Relaxed structures: R-3m RbErO2(10-11) on I-42d CdGeAs2(110)

2 cells of RbErO2(10-11) on 1 of CdGeAs2(110), with [1-210] along [1-11]; the film is strained by +4.7% and +1.2% in the plane and −1.8% along its normal. The learned potential PET-MAD placed the film on the substrate, for up to three pairs of terminations. DFT then relaxed up to 6 Å on each side of the interface, with the rest of the substrate held and the rest of the film rigid, and the same atoms of each slab alone.

The strained slab of R-3m RbErO2(10-11) alone (14 Er, 28 O and 14 Rb atoms), relaxed in r2SCAN+rVV10:
56
Lattice="7.0349 0 0 -1.9855 6.7489 0 0 0 35.84" pbc="T T F"
Rb 2.674 0.771 7.058
O 2.381 6.101 8.541
O -0.995 6.12 8.559
Er 0.686 5 9.435
Er 4.207 5.121 9.355
O -1.086 3.708 10.076
O 2.49 3.68 10.053
Rb 0.745 1.453 10.461
Rb 4.296 1.474 10.462
O 0.696 5.747 11.418
O 4.202 5.782 11.378
Er -1.074 4.456 12.183
Er 2.461 4.451 12.181
O 0.7 3.204 12.935
O 4.217 3.207 12.942
Rb 2.563 0.83 13.606
Rb 6.08 0.83 13.606
O -1.074 5.31 14.267
O 2.444 5.31 14.267
Er 0.699 3.975 15.045
Er 4.217 3.975 15.045
O 2.472 2.639 15.824
O 5.99 2.639 15.824
Rb 0.82 0.368 16.483
Rb 4.337 0.368 16.483
O 0.701 4.848 17.145
O 4.218 4.848 17.145
Er 2.474 3.512 17.923
Er 5.991 3.512 17.923
O 0.729 2.177 18.702
O 4.247 2.177 18.702
Rb 0.608 6.654 19.361
Rb 4.126 6.654 19.361
O -1.042 4.385 20.023
O 2.475 4.385 20.023
Er 0.73 3.05 20.801
Er 4.248 3.05 20.801
O 2.503 1.715 21.579
O 6.021 1.715 21.579
Rb -1.135 6.192 22.239
Rb 2.383 6.192 22.239
O 0.73 3.838 22.934
O 4.247 3.836 22.93
Er 2.501 2.563 23.715
Er 6.002 2.57 23.72
O 4.257 1.216 24.527
O 0.729 1.25 24.49
Rb 0.673 5.574 25.476
Rb 4.164 5.562 25.457
O 2.51 3.317 25.846
O 5.974 3.347 25.861
Er 0.737 2.002 26.524
Er 4.248 1.895 26.598
O 2.422 0.872 27.421
O 6.068 0.901 27.436
Rb -1.272 6.338 29.074
